Relaxed structures: R-3 YI3(0001) on Fm-3m CaF2(111)

1 cell of YI3(0001) on 4 of CaF2(111), with [2-1-10] along [10-1]; the film is strained by +2.2% and +2.2% in the plane and −0.9% along its normal. The learned potential PET-MAD placed the film on the substrate, for up to three pairs of terminations. DFT then relaxed up to 6 Å on each side of the interface, with the rest of the substrate held and the rest of the film rigid, and the same atoms of each slab alone.

The interface (24 Ca, 48 F, 18 I and 6 Y atoms), relaxed in r2SCAN+rVV10:
96
Lattice="7.6747 0 0 -3.8374 6.6465 0 0 0 51.2" pbc="T T F"
F 0.004 0.002 6.835
F 3.842 0.002 6.835
F -1.914 3.325 6.835
F 1.923 3.325 6.835
Ca 1.921 1.106 7.644
Ca 5.758 1.106 7.644
Ca 0.002 4.429 7.644
Ca 3.839 4.429 7.644
F 0.004 2.216 8.434
F 3.842 2.216 8.434
F -1.914 5.539 8.434
F 1.923 5.539 8.434
F 1.919 1.107 9.977
F 5.756 1.107 9.977
F 0 4.431 9.977
F 3.838 4.431 9.977
Ca -0.004 2.215 10.761
Ca 3.834 2.215 10.761
Ca -1.922 5.538 10.761
Ca 1.915 5.538 10.761
F 1.919 3.322 11.549
F 5.756 3.322 11.549
F 0 6.645 11.549
F 3.838 6.645 11.549
F 0 2.216 13.12
F 3.837 2.216 13.12
F -1.919 5.539 13.12
F 1.919 5.539 13.12
Ca 0 0 13.904
Ca 3.837 0 13.904
Ca -1.919 3.323 13.904
Ca 1.919 3.323 13.904
F 1.919 1.108 14.687
F 5.756 1.108 14.687
F 0 4.431 14.687
F 3.837 4.431 14.687
F 0 0 16.253
F 3.837 0 16.253
F -1.919 3.323 16.253
F 1.919 3.323 16.253
Ca 1.919 1.108 17.037
Ca 5.756 1.108 17.037
Ca 0 4.431 17.037
Ca 3.837 4.431 17.037
F 0 2.216 17.82
F 3.837 2.216 17.82
F -1.919 5.539 17.82
F 1.919 5.539 17.82
F 1.924 1.11 19.384
F 5.76 1.109 19.384
F 0.004 4.433 19.384
F 3.842 4.432 19.384
Ca 0.006 2.217 20.17
Ca 3.842 2.219 20.164
Ca -1.915 5.541 20.166
Ca 1.926 5.541 20.166
F 0.008 0.004 20.951
F 3.844 0.003 20.95
F -1.912 3.325 20.952
F 1.923 3.327 20.952
F 0.01 2.215 22.503
F 3.842 2.226 22.492
F -1.914 5.539 22.495
F 1.94 5.546 22.495
Ca 0.008 0.002 23.292
Ca 3.847 0.006 23.269
Ca -1.909 3.332 23.284
Ca 1.937 3.325 23.286
F 0.037 4.442 24.035
F 1.927 1.092 24.062
F 5.744 1.129 24.058
F 3.853 4.435 24.089
I 6.788 0.094 27.044
I 2.708 2.461 27.042
I -1.144 4.402 27.061
Y 0.229 2.316 28.792
Y 4.063 4.531 28.806
I 1.397 0.105 30.518
I 5.402 2.409 30.518
I 1.559 4.436 30.518
I 6.583 0.209 33.944
I 2.751 2.218 33.938
I -0.909 4.548 33.941
Y 4.088 0.112 35.681
Y 0.25 2.326 35.662
I 1.587 0.22 37.405
I 5.43 2.228 37.402
I 1.409 4.535 37.402
I 2.939 2.332 40.836
I -1.098 4.649 40.831
I 2.744 6.641 40.837
Y 4.084 0.105 42.561
Y 4.087 4.538 42.574
I 5.232 2.321 44.301
I 1.593 4.658 44.306
I -2.24 6.644 44.301

The strained slab of R-3 YI3(0001) alone (18 I and 6 Y atoms), relaxed in r2SCAN+rVV10:
24
Lattice="7.6747 0 0 -3.8374 6.6465 0 0 0 30.72" pbc="T T F"
I 6.86 0.148 6.727
I 2.825 2.475 6.724
I -1.008 4.463 6.726
Y 0.334 2.359 8.458
Y 4.174 4.574 8.459
I 1.486 0.145 10.192
I 5.51 2.47 10.191
I 1.678 4.471 10.185
I 6.669 0.249 13.634
I 2.836 2.257 13.629
I -0.823 4.588 13.632
Y 4.173 0.151 15.372
Y 0.335 2.366 15.352
I 1.672 0.26 17.096
I 5.516 2.268 17.093
I 1.495 4.575 17.093
I 6.667 0.034 20.527
I 3.025 2.372 20.526
I -1.012 4.688 20.522
Y 4.169 0.144 22.252
Y 4.173 4.577 22.264
I 1.683 0.037 23.992
I 5.318 2.361 23.992
I 1.679 4.697 23.996
